Relaxed crystal structures

YNi2B2 (I4/mmm), relaxed in PBE:
{"group": "I4/mmm", "cell": {"a": 3.576, "c": 8.933}, "sites": [["Y", "2a", 0, 0, 0], ["Ni", "4d", 0, 0.5, 0.25], ["B", "4e", 0, 0, 0.3869]]}
